Relaxed structures: amorphous SiO2/HfO2 with an oxide layer of 50% Pa and 50% Ta

Each slab has the added oxide between SiO2 below and HfO2 above. Learned potentials melted, quenched and relaxed it. DFT then relaxed only its middle, for up to 12 steps.

A slab (Hf24O116Pa4Si24Ta4), relaxed in r2SCAN:
172
Lattice="10.5 0 0 0 10.5 0 0 0 30" pbc="T T F"
O 4.976 3.59 5.455
O 7.311 4.863 5.507
O 5.118 6.359 5.515
O 6.064 8.851 5.567
O 5.819 0.955 5.656
O 8.28 0.032 5.788
O 0.345 1.408 5.834
O 8.697 2.614 5.761
O 3.318 1.573 5.933
Si 5.746 4.946 5.971
Si 4.845 2.131 6.207
Si 5.002 7.804 6.245
O 3.46 8.271 6.17
Si 6.719 10.214 6.192
Si 9.296 1.217 6.337
Si 8.514 4.124 6.319
O 9.864 5.05 6.264
Si 1.825 1.175 6.511
O 1.703 10.051 6.517
O 1.164 7.209 6.722
Si 2.095 8.552 6.997
Si 0.31 5.913 7.296
O 5.679 4.941 7.604
O 5.481 2.404 7.717
O 1.847 2.175 7.799
O 7.958 3.794 7.815
O 5.318 7.782 7.845
O 6.62 9.999 7.829
O 9.252 0.925 7.967
O 1.253 4.799 8.029
Si 6.4 3.652 8.288
O 9.771 6.56 8.322
O 2.117 8.838 8.595
Si 1.799 3.466 8.778
Si 5.643 9.071 8.778
O 8.858 8.914 8.996
O 4.357 10.012 9.096
Si 8.997 0.021 9.277
O 3.208 3.89 9.501
Si 9.399 7.498 9.577
Si 2.942 9.628 9.74
O 6.466 3.834 9.85
O 0.917 2.785 10.024
O 10.32 0.282 10.144
O 7.742 0.528 10.182
O 5.8 8.318 10.242
O 2.34 0.521 10.25
O 8.197 6.816 10.431
O 4.176 6.137 10.512
O 0.174 7.702 10.574
Si 0.975 1.281 10.667
Si 3.635 4.65 10.885
O 3.228 8.582 10.932
Si 4.537 7.617 11.072
Si 6.42 3.838 11.446
Si 7.515 0.923 11.749
O 4.82 3.912 11.752
O 2.315 4.678 11.826
O 7.193 2.503 11.885
Si 8.036 6.531 12.024
O 7.144 5.151 12.133
Si 0.228 7.63 12.207
O 0.838 1.212 12.289
O 6.282 0.073 12.363
O 8.845 0.604 12.603
O 9.557 6.558 12.596
O 4.868 7.554 12.642
O 1.556 6.96 12.839
O 0.088 9.129 12.785
O 7.385 7.703 12.935
Si 10.332 0.21 13.111
Si 1.887 5.403 13.208
Pa 5.958 9.022 13.788
O 0.548 4.743 13.914
O 6.371 3.164 14.308
O 3.054 5.313 14.293
O 4.053 9.353 14.557
O 0.039 0.398 14.709
O 8.188 5.127 14.741
O 7.628 0.193 14.925
Pa 6.191 5.002 15.195
Ta 9.935 4.569 15.427
O 5.161 1.194 15.642
Ta 6.882 1.815 15.636
O 2.011 2.326 15.578
O 9.406 2.786 15.697
O 6.629 8.347 15.774
Hf 2.935 8.804 16.043
O 4.321 6.932 16.107
O 9.711 8.499 16.101
O 4.378 3.991 16.323
Hf 2.875 5.465 16.302
O 1.654 7.237 16.302
Pa 0.51 1.371 16.583
Hf 8.128 9.614 16.59
O 2.471 0.146 16.72
Hf 3.65 2.03 16.692
O 6.953 3.493 16.715
O 1.067 4.42 16.651
O 9.586 5.944 16.688
O 6.551 5.924 17.051
O 7.214 0.947 17.354
Ta -0.001 7.458 17.43
O 9.72 0.067 17.697
Hf 5.604 7.692 17.675
O 3.8 8.666 17.779
O 6.95 9.148 18.154
O 2.494 2.507 18.298
O 2.977 5.302 18.33
O 4.967 1.856 18.439
O 10.302 2.647 18.479
Pa 6.372 4.315 18.724
O 9.099 7.838 18.73
O 1.073 8.882 18.65
Hf 1.24 4.077 18.847
O 0.488 5.989 18.84
Ta 6.35 0.404 19.176
O 5.269 6.426 19.223
O 7.45 2.714 19.473
O 7.825 5.438 19.572
O 5.115 9.478 19.599
Hf 3.078 9.238 19.652
Hf 9.887 9.52 19.809
O 8.117 0.275 19.953
Hf 3.729 2.231 20.181
Hf 9.274 2.248 20.167
Hf 3.623 5.742 20.22
Hf 9.54 6.121 20.198
O 2.758 0.574 20.282
O 2.5 3.99 20.473
O 5.119 4.129 20.521
O 2.889 7.523 20.522
O 0.053 0.743 20.632
O 10.276 4.157 20.575
O 5.496 1.132 20.733
O 10.405 7.83 20.807
O 4.072 2.466 22.326
O 9.323 2.462 22.325
O 4.074 5.959 22.32
O 9.322 5.964 22.32
O 4.072 9.475 22.318
O 9.32 9.474 22.317
O 1.347 2.464 22.524
O 6.597 2.461 22.514
O 1.344 5.961 22.517
O 6.596 5.957 22.521
O 1.345 9.466 22.514
O 6.594 9.46 22.518
Hf 0.229 0.714 22.809
Hf 5.479 0.711 22.806
Hf 0.231 4.211 22.812
Hf 5.479 4.208 22.811
Hf 0.232 7.714 22.804
Hf 5.484 7.709 22.808
Hf 2.815 2.462 23.912
Hf 8.062 2.458 23.907
Hf 2.817 5.961 23.903
Hf 8.067 5.958 23.906
Hf 2.816 9.466 23.901
Hf 8.067 9.463 23.903
O 1.663 0.711 24.335
O 4.105 0.714 24.28
O 6.911 0.711 24.332
O 9.354 0.711 24.281
O 1.666 4.215 24.338
O 4.107 4.213 24.284
O 6.915 4.207 24.336
O 9.354 4.213 24.28
O 1.67 7.714 24.326
O 4.109 7.715 24.273
O 6.92 7.709 24.332
O 9.359 7.715 24.273

A slab (Hf24O116Pa4Si24Ta4), relaxed in r2SCAN:
172
Lattice="10.5 0 0 0 10.5 0 0 0 31" pbc="T T F"
O 4.485 0.013 5.365
O 4.401 7.62 5.428
O 4.502 2.638 5.912
O 2.312 8.982 6.006
Si 3.951 9.093 5.964
O 3.802 5.15 6.107
Si 5.057 1.201 6.362
O 6.688 1.162 6.527
O 2.048 3.235 6.74
Si 4.222 6.594 6.709
Si 3.596 3.694 6.756
O 0.42 6.954 7.142
Si 1.615 8.083 7.215
O 8.996 0.065 7.414
O 10.227 4.294 7.365
O 4.698 9.013 7.428
O 5.656 6.439 7.451
O 8.428 6.353 7.641
O 2.917 7.122 7.624
Si 7.608 0.792 7.843
Si 0.862 3.185 7.84
O 4.47 0.941 7.88
Si 9.959 5.845 7.881
O 0.477 1.61 8.023
O 0.916 9.347 8.016
Si 10.395 0.1 8.277
O 4.059 3.789 8.303
Si 6.963 6.134 8.343
O 6.933 4.547 8.634
Si 5.059 10.08 8.576
O 8.03 2.126 8.715
O 6.671 10.283 8.742
O 1.39 3.783 9.267
Si 5.409 3.926 9.297
O 10.21 5.728 9.491
O 7.019 7.123 9.631
O 4.183 9.62 9.836
O 10.154 0.199 9.879
O 5.806 2.441 9.851
O 9.477 8.294 10.046
Si 7.403 2.272 10.204
Si 0.761 4.826 10.345
O 5.002 4.779 10.638
Si 8.072 7.765 10.667
O 1.537 9.122 10.743
Si 10.437 9.396 10.771
O 7.843 3.571 11.028
O 1.747 5.897 11.049
Si 3.156 9.212 11.009
O 7.769 1.088 11.298
O 7.304 8.978 11.443
O 0.173 3.909 11.534
O 3.534 7.758 11.574
O 8.572 6.766 11.825
O 3.411 10.362 12.094
Si 2.569 6.622 12.235
O 1.597 1.777 12.31
Si 5.084 4.998 12.272
O 9.874 9.594 12.311
O 6.153 6.185 12.612
Si 0.522 2.923 12.766
O 3.624 5.51 12.8
Ta 7.687 10.242 12.794
Hf 7.842 2.976 12.916
Si 7.708 6.163 13.036
Si 2.679 0.873 13.084
O 5.641 3.7 13.113
O 9.648 2.2 13.215
O 1.53 7.449 13.274
O 8.324 4.769 13.422
O 6.718 1.281 13.492
O 3.836 1.733 13.781
O 6.23 9.336 13.793
O 1.222 3.765 13.964
O 1.882 10.438 14.195
Pa 0.357 8.95 14.345
O 8.02 7.046 14.384
O 8.739 10.011 14.447
Pa 5.38 2.328 15.034
O 7.403 3.057 15.223
O 2.494 5.843 15.404
O 9.69 5.098 15.587
O 4.499 7.729 15.611
Ta 5.675 9.24 15.56
Si 8.74 6.439 15.716
O 6.535 0.598 16.016
Pa 1.329 4.205 16.018
O 9.811 7.659 15.986
O 4.173 10.401 15.982
O 2.687 2.272 16.138
O 10.299 2.789 16.13
O 4.818 4.091 16.134
O 0.146 10.162 16.076
Si 3.177 7.032 16.29
O 2.038 8.253 16.419
Hf 8.413 10.405 16.514
O 7.159 8.765 16.599
Ta 8.66 3.652 16.683
O 7.719 5.761 16.779
Pa 2.296 0.412 16.857
O 0.857 5.966 17.621
O 3.672 6.328 17.662
O 8.683 1.584 17.753
O 6.952 3.612 17.88
Hf 0.329 7.945 17.871
Ta 4.484 4.459 17.952
O 9.28 9.562 18.158
O 1.155 1.762 18.263
O 2.513 4.077 18.313
O 9.373 4.244 18.291
O 1.226 9.737 18.565
O 4.505 2.741 18.674
O 9.147 7.174 18.746
O 3.365 0.432 18.89
Hf 7.75 5.507 18.949
Hf 10.223 0.685 19.176
O 5.559 5.356 19.205
O 7.146 10.39 19.408
Hf 7.486 2.463 19.486
Hf 1.449 5.534 19.518
Hf 2.711 2.312 19.582
O 1.562 7.568 19.561
O 4.463 8.673 19.66
O 6.852 7.158 19.75
Hf 8.198 8.64 19.802
Hf 2.63 9.287 20.13
O 9.29 2.013 20.412
O 7.648 4.172 20.415
O 3.324 5.512 20.597
O 10.283 5.67 20.566
Hf 4.954 6.885 20.595
O 9.788 9.784 20.632
O 6.014 1.891 20.671
O 1.34 3.64 20.687
Hf 5.579 10.335 20.652
O 1.315 1.006 20.934
O 3.675 2.686 21.336
O 6.415 8.758 21.502
O 3.667 10.492 21.527
O 8.869 7.752 21.665
O 3.096 7.971 21.789
Hf 10.464 2.588 21.991
Hf 2.688 4.312 22.221
Hf 10.064 6.096 22.443
O 5.766 6.403 22.413
Hf 5.316 2.504 22.511
O 6.133 0.481 22.613
Hf 9.923 9.472 22.595
O 1.588 5.851 22.757
Hf 2.491 0.76 22.992
O 9.681 4.185 23.039
O 9.64 1.017 23.135
Hf 7.354 7.803 23.074
O 1.739 2.688 23.165
O 7.161 2.892 23.33
O 4.373 4.312 23.267
O 1.206 9.815 23.296
O 0.119 7.726 23.544
Hf 2.211 7.884 23.548
O 8.296 9.482 23.691
O 4.207 1.502 23.816
O 8.417 6.225 23.78
O 3.328 9.616 24.248
Hf 5.247 10.067 24.23
Hf 7.929 1.141 24.25
Hf 5.015 6.025 24.29
O 5.813 8.096 24.4
Hf 8.053 4.268 24.465
O 3.261 6.756 24.792
O 6.399 5.026 25.264
O 6.487 0.449 25.42
O 8.652 2.612 25.369

A slab (Hf24O116Pa4Si24Ta4), relaxed in r2SCAN:
172
Lattice="10.5 0 0 0 10.5 0 0 0 30" pbc="T T F"
O 0.985 2.749 5.271
O 1.237 5.369 5.398
O 4.037 5.784 5.469
O 2.121 0.061 5.645
O 10.129 0.573 5.646
O 2.299 7.861 5.623
O 9.185 4.072 5.854
Si 2.515 6.272 5.946
Si 1.067 1.28 5.98
O 7.373 2.01 6.033
Si 0.334 4.105 5.968
O 6.572 4.59 5.957
O 6.233 7.219 6.017
O 8.583 8.67 5.95
Si 5.492 5.781 6.283
Si 7.741 3.559 6.485
Si 1.964 9.177 6.52
O 6.373 9.893 6.49
Si 7.108 8.425 6.649
Si 9.562 9.841 6.559
Si 7.122 0.737 7.048
O 0.416 9.106 7.07
O 1.441 1.63 7.549
O 8.574 0.166 7.575
O 0.587 4.054 7.569
O 2.531 6.176 7.564
O 5.068 5.57 7.843
O 2.905 9.26 7.846
O 7.752 3.458 8.14
O 3.155 3.699 8.114
O 7.347 8.009 8.209
O 6.284 1.317 8.305
Si 1.657 3.068 8.286
Si 3.575 5.255 8.398
Si 7.078 2.45 9.242
Si 2.627 9.388 9.404
Si 8.048 8.116 9.64
O 1.295 2.768 9.811
O 9.653 8.517 9.769
O 1.27 10.198 9.794
O 3.313 5.68 9.951
O 8.197 1.654 10.107
O 1.863 7.959 10.136
O 4.043 9.576 10.105
O 6.224 3.334 10.304
O 7.854 6.678 10.331
O 7.192 9.241 10.393
Si 0.443 9.017 10.592
Si 2.717 6.732 11.03
Si 0.842 2.782 11.369
O 0.084 4.191 11.548
Si 8.549 1.541 11.701
O 3.942 7.533 11.71
Si 4.141 9.174 11.716
O 10.186 1.67 11.782
Si 6.415 3.658 11.925
Si 7.889 6.469 11.948
O 1.614 6.204 12.044
Si 7.099 9.369 12.006
O 6.93 5.192 12.234
O 0.334 9.2 12.154
O 8.085 0.11 12.334
O 2.182 2.676 12.254
O 9.44 6.336 12.346
O 5.539 9.657 12.343
O 2.878 9.876 12.329
O 7.666 2.707 12.417
O 4.993 3.362 12.621
Si 0.25 5.424 12.574
O 7.431 7.897 12.622
Ta 3.556 2.411 13.653
Ta 1.414 9.915 13.732
O 0.331 4.972 14.086
O 2.413 0.939 14.22
O 5.011 1.374 14.381
O 2.092 8.387 14.598
O 0.014 10.47 14.783
O 3.177 3.489 15.05
O 7.707 0.524 15.18
O 9.05 6.737 15.412
O 9.382 2.833 15.5
Hf 9.776 4.756 15.786
Ta 6.063 0.909 15.889
Si 2.194 8.035 16.204
Pa 9.489 1.062 16.483
O 6.069 6.882 16.595
O 3.145 6.746 16.692
O 0.765 7.505 16.707
O 5.732 9.765 16.664
O 0.898 4.52 16.905
O 8.044 5.035 16.95
O 2.737 9.354 16.906
O 1.225 1.806 17.035
Pa 8.289 7.538 17.029
O 6.909 2.101 17.097
O 4.222 1.389 17.21
O 9.115 9.763 17.174
Pa 2.779 3.016 17.252
O 5.003 4.351 17.32
Ta 4.802 6.281 17.699
Hf 4.218 9.957 18.047
Hf 6.97 3.817 18.1
Hf 1.209 6.142 18.14
O 9.709 6.445 18.468
O 8.836 3.101 18.619
O 2.878 4.958 18.735
O 4.763 8.025 18.729
O 7.462 8.012 18.788
O 6.04 5.727 19.269
O 2.042 7.461 19.313
O 2.64 2.532 19.476
O 5.617 10.438 19.58
O 3.023 10.11 19.769
O 10.052 1.149 19.875
O 6.248 3.161 20.014
O 0.534 4.867 20.124
O 9.656 8.612 20.22
Hf 6.228 8.533 20.303
Hf 9.59 3.089 20.387
Hf 2.473 4.213 20.583
Pa 9.521 6.642 20.657
Hf 6.226 1.284 20.929
O 8.33 4.758 20.86
Hf 2.469 8.444 20.882
Hf 2.394 1.079 20.959
Hf 6.172 4.984 21.086
O 7.474 10.029 21.122
Hf 9.55 10.336 21.165
O 4.235 4.738 21.287
O 7.498 7.258 21.422
O 4.43 7.996 21.418
O 4.297 1.752 21.503
O 8.082 2.095 21.504
O 1.054 2.632 21.48
O 1.132 10.029 21.467
O 0.909 7.304 21.603
O 2.611 0.865 23.117
O 6.12 0.868 23.115
O 9.621 0.868 23.11
O 2.609 6.117 23.119
O 6.118 6.122 23.115
O 9.616 6.121 23.121
O 2.614 3.389 23.317
O 6.116 3.393 23.307
O 9.615 3.395 23.308
O 2.624 8.642 23.314
O 6.123 8.645 23.305
O 9.626 8.643 23.313
Hf 0.862 2.275 23.6
Hf 4.366 2.277 23.602
Hf 7.868 2.277 23.596
Hf 0.873 7.525 23.607
Hf 4.372 7.528 23.6
Hf 7.872 7.528 23.601
Hf 2.614 4.86 24.702
Hf 6.117 4.862 24.696
Hf 9.615 4.861 24.702
Hf 2.624 10.111 24.702
Hf 6.125 10.11 24.697
Hf 9.626 10.113 24.698
O 0.867 0.9 25.072
O 4.369 0.902 25.07
O 7.877 0.902 25.066
O 0.861 3.709 25.129
O 4.369 3.713 25.127
O 7.864 3.711 25.125
O 0.867 6.15 25.079
O 4.365 6.152 25.068
O 7.863 6.154 25.074
O 0.877 8.958 25.134
O 4.379 8.96 25.129
O 7.872 8.961 25.127

A slab (Hf24O116Pa4Si24Ta4), relaxed in r2SCAN:
172
Lattice="10.5 0 0 0 10.5 0 0 0 30" pbc="T T F"
O 3.092 10.142 5.348
O 5.09 1.649 5.365
O 2.459 2.173 5.381
O 7.808 2.2 5.63
O 2.63 7.328 5.655
Si 3.602 1.123 5.85
O 10.441 2.784 5.945
O 6.095 4.151 5.892
O 2.141 4.635 6.038
O 9.418 0.23 6.108
Si 6.279 2.517 6.082
O 0.182 6.115 6.1
Si 3.26 8.761 6.198
Si 1.507 3.139 6.277
Si 9.194 1.832 6.407
Si 1.749 6.162 6.431
O 4.846 8.746 6.421
O 8.343 5.433 6.537
O 9.32 8.074 6.665
O 6.265 6.781 6.837
Si 6.777 5.261 6.882
Si 9.443 6.507 7.036
O 7.219 9.412 6.96
Si 8.832 9.543 7.061
Si 6.088 8.315 7.327
O 3.617 1.126 7.481
O 6.202 2.205 7.681
O 2.619 8.9 7.676
O 1.699 2.822 7.872
O 8.988 1.961 8.031
O 1.749 6.509 8.038
O 6.53 4.688 8.382
Si 3.077 2.262 8.508
O 4.138 3.494 8.608
O 9.324 9.931 8.56
O 9.465 6.393 8.668
Si 5.746 3.326 8.759
Si 2.61 7.685 8.75
O 5.972 8.357 8.96
O 3.969 6.852 9.064
Si 9.233 0.892 9.289
O 2.941 1.567 9.912
Si 5.044 7.633 10.035
O 10.48 1.552 10.113
O 6.142 2.645 10.142
O 1.974 8.296 10.129
Si 8.929 6.647 10.191
O 8.311 8.126 10.37
O 8.223 0.366 10.494
O 7.888 5.551 10.812
O 4.35 8.812 10.888
O 5.676 6.714 11.14
O 0.192 3.99 11.209
O 10.185 6.538 11.274
Si 8.35 9.454 11.314
Si 2.832 8.926 11.382
Si 2.999 1.469 11.508
Si 0.254 2.379 11.492
Si 5.814 2.748 11.719
O 2.608 10.446 11.802
Si 6.615 5.64 11.873
O 5.683 4.33 11.984
O 4.412 1.99 12.071
O 1.749 2.279 12.095
O 9.821 9.341 12.071
Si 10.407 5.194 12.241
O 7.123 9.354 12.373
O 7.031 2.154 12.53
O 9.719 1.847 12.601
O 2.341 8.184 12.742
Ta 0.271 8.053 13.116
O 9.197 4.67 13.157
O 0.964 5.938 13.269
O 6.969 6.047 13.392
O 4.76 9.579 13.748
Si 6.373 9.611 13.801
Ta 8.369 1.852 13.939
O 9.256 7.332 13.866
O 7.192 0.412 14.448
O 2.556 3.572 14.643
O 0.768 8.979 14.605
O 2.641 0.596 14.808
O 7.547 3.379 14.82
Hf 3.073 9.108 14.826
Pa 8.404 5.63 14.92
O 6.718 8.489 14.945
O 2.853 7.059 15.317
O 9.572 1.735 15.365
O 10.341 4.322 15.537
Pa 1.682 5.395 15.501
Ta 2.844 2.134 15.769
O 0.13 6.764 16.055
O 4.7 2.131 16.187
O 5.818 4.961 16.275
Hf 6.486 2.992 16.503
O 8.154 7.034 16.504
O 4.437 9.127 16.48
O 1.827 9.361 16.84
O 1.42 2.221 16.979
Pa 6.595 8.465 17.003
Hf 9.91 2.924 17.057
Pa 10.416 8.48 17.142
O 3.043 4.567 17.174
O 7.894 1.774 17.342
O 8.259 4.309 17.319
O 8.455 9.565 17.276
Ta 4.664 5.132 17.781
O 4.675 7.026 17.858
Hf 3.26 8.587 18.106
O 5.705 3.462 18.289
O 0.257 4.453 18.267
O 1.72 7.318 18.362
O 6.323 10.211 18.533
O 7.014 6.882 18.68
Hf 8.306 0.625 18.832
Hf 8.546 5.526 18.939
O 9.715 7.209 18.879
O 10.256 10.079 18.911
O 9.75 2.17 19.108
O 3.09 10.333 19.134
O 4.679 5.143 19.782
O 4.394 8.427 19.962
Hf 1.328 10.482 20.047
Hf 0.527 3.558 20.069
Hf 0.796 6.721 20.112
Hf 5.712 3.203 20.248
Hf 5.763 6.965 20.217
Hf 5.255 10.299 20.232
O 7.189 1.595 20.411
O 4.558 1.682 20.408
O 7.155 5.071 20.531
O 9.793 5.16 20.505
O 1.653 1.845 20.62
O 1.885 5.104 20.578
O 1.615 8.577 20.677
O 6.847 8.702 20.713
O 0.636 3.406 22.257
O 5.886 3.401 22.27
O 0.638 6.908 22.258
O 5.887 6.897 22.27
O 0.641 10.411 22.256
O 5.89 10.406 22.268
O 3.166 3.41 22.454
O 8.413 3.401 22.47
O 3.167 6.908 22.454
O 8.416 6.903 22.465
O 3.17 10.405 22.452
O 8.418 10.404 22.462
Hf 2.052 1.657 22.735
Hf 2.051 5.158 22.738
Hf 2.053 8.658 22.738
Hf 7.301 1.651 22.757
Hf 7.301 5.152 22.756
Hf 7.305 8.653 22.752
Hf 9.893 3.402 23.849
Hf 9.892 6.904 23.848
Hf 4.636 10.404 23.849
Hf 9.894 10.405 23.847
Hf 4.635 3.405 23.85
Hf 4.635 6.904 23.85
O 0.689 1.657 24.214
O 5.931 1.651 24.229
O 5.932 5.149 24.229
O 0.687 5.155 24.215
O 0.687 8.659 24.213
O 5.931 8.653 24.219
O 3.489 1.656 24.265
O 8.746 1.651 24.282
O 3.489 5.158 24.27
O 8.747 5.155 24.278
O 3.488 8.656 24.273
O 8.745 8.655 24.278

A slab (Hf24O116Pa4Si24Ta4), relaxed in r2SCAN:
172
Lattice="10.5 0 0 0 10.5 0 0 0 30" pbc="T T F"
O 4.387 8.602 5.362
O 2.157 7.042 5.502
O 7.006 9.18 5.527
O 1.742 9.541 5.58
O 4.971 0.527 5.773
O 9.665 8.575 5.79
Si 2.89 8.423 5.938
Si 5.517 9.542 6.079
O 5.868 2.868 6.217
O 2.182 4.626 6.242
O 10.315 5.756 6.182
O 10.125 0.453 6.31
O 7.888 6.806 6.286
O 8.047 4.34 6.387
Si 8.16 8.385 6.361
Si 0.329 9.527 6.4
O 3.144 2.26 6.525
Si 1.388 6 6.48
Si 4.702 1.822 6.684
O 0.4 2.81 6.701
Si 8.85 5.644 6.851
Si 1.938 3.24 7.005
Si 7.188 3.207 7.109
Si 9.874 1.693 7.282
O 8.286 2.009 7.264
O 3.113 8.473 7.555
O 5.635 9.435 7.692
O 0.643 9.047 7.938
O 1.496 6.551 8.011
O 8.072 8.752 7.955
O 4.987 1.571 8.276
O 8.966 5.626 8.474
Si 1.843 8.073 8.479
O 1.97 3.516 8.59
O 6.578 3.609 8.578
O 10.328 1.296 8.767
Si 6.776 9.222 8.819
Si 5.449 2.724 9.36
O 4.285 3.769 9.77
O 6.321 8.016 9.801
O 7.206 10.418 9.76
O 10.174 3.75 9.903
Si 2.698 3.595 10.04
Si 9.38 5.172 9.972
O 1.916 8.235 10.024
Si 9.92 2.164 10.112
O 8.35 2.125 10.339
O 5.904 1.914 10.689
O 10.448 6.193 10.676
O 2.531 2.15 10.771
Si 7.282 1.069 10.874
O 8.096 5.068 10.947
O 2.179 4.825 10.995
O 4.172 7.408 11.152
Si 5.728 7.888 11.291
Si 2.813 8.204 11.334
O 0.091 1.563 11.454
O 2.998 9.815 11.618
Si 1.094 5.779 11.752
Ta 1.815 0.841 11.999
O 5.679 9.298 12.083
O 6.54 6.813 12.15
O 7.847 0.514 12.309
Si 7.283 5.384 12.315
O 1.819 7.268 12.294
O 6.15 4.229 12.531
O 0.629 9.954 12.963
O 0.477 5.22 13.113
O 5.334 1.687 13.188
O 2.649 1.3 13.493
O 8.221 5.543 13.619
Si 5.676 3.197 13.686
Pa 4.712 10.271 13.724
O 3.323 8.647 13.932
Pa 9.063 10.267 13.932
O 9.941 8.03 13.967
Ta 1.426 8.397 14.204
O 4.311 3.759 14.442
O 6.883 2.99 14.732
O 6.743 9.726 14.676
O 10.075 1.542 14.761
Pa 9.874 5.917 14.9
O 1.373 6.884 15.245
O 3.865 0.269 15.625
O 1.398 9.661 15.594
O 1.204 3.974 15.774
O 8.928 9.649 15.821
O 9.134 4.064 16.028
Ta 10.408 2.612 16.285
Pa 3.367 3.804 16.305
O 6.117 7.367 16.313
Si 2.453 0.092 16.389
Ta 7.188 8.855 16.438
O 8.918 6.884 16.463
O 1.797 1.607 16.602
Hf 7.179 3.261 16.65
O 5.479 4.552 16.839
O 8.682 1.839 16.966
O 5.702 1.956 17.142
O 3.196 5.657 17.317
O 5.865 9.87 17.311
Hf 5.234 6.351 17.844
O 2.631 10.128 17.912
Si 5.69 0.752 18.191
O 7.996 8.69 18.216
O 0.25 2.9 18.328
O 3.306 3.041 18.298
O 0.279 5.61 18.337
O 3.843 7.769 18.538
O 0.377 8.119 18.532
O 0.154 0.479 18.641
O 7.173 6.135 18.622
Hf 9.131 6.846 18.613
O 7.627 3.357 18.704
Hf 1.968 6.811 18.716
Hf 1.933 1.445 18.88
O 7.05 0.691 19.124
Hf 8.945 1.618 19.058
O 4.485 0.619 19.258
O 5.07 5.439 19.707
Hf 3.727 9.308 19.912
Hf 0.254 4.28 19.967
O 2.147 5.324 20.049
Hf 0.304 9.48 20.041
Hf 3.785 3.968 20.104
Hf 7.059 4.61 20.069
Hf 7.467 9.373 20.09
O 9.046 5.378 20.171
O 2.049 0.078 20.351
O 9.059 0.09 20.441
O 2.06 8.055 20.448
O 5.606 8.572 20.444
O 1.985 2.803 20.496
O 9.036 8.04 20.462
O 9.318 2.831 20.568
O 5.569 3.093 20.557
O 0.315 4.068 22.167
O 3.815 4.069 22.169
O 7.317 4.065 22.168
O 0.323 9.319 22.163
O 3.822 9.314 22.164
O 7.317 9.317 22.166
O 0.316 1.542 22.361
O 3.818 1.54 22.354
O 7.314 1.54 22.359
O 0.312 6.791 22.362
O 3.816 6.789 22.364
O 7.32 6.787 22.356
Hf 2.067 2.658 22.647
Hf 5.565 2.659 22.649
Hf 9.065 2.657 22.649
Hf 2.065 7.905 22.647
Hf 5.569 7.905 22.648
Hf 9.066 7.907 22.647
Hf 0.318 0.07 23.747
Hf 3.819 0.07 23.745
Hf 7.315 0.072 23.75
Hf 0.311 5.32 23.752
Hf 3.813 5.319 23.754
Hf 7.316 5.321 23.751
O 2.064 4.024 24.123
O 5.563 4.027 24.124
O 9.064 4.027 24.123
O 2.071 9.274 24.118
O 5.57 9.277 24.12
O 9.07 9.28 24.115
O 2.07 1.216 24.171
O 5.564 1.22 24.177
O 9.064 1.22 24.176
O 2.06 6.466 24.177
O 5.569 6.468 24.175
O 9.062 6.472 24.182
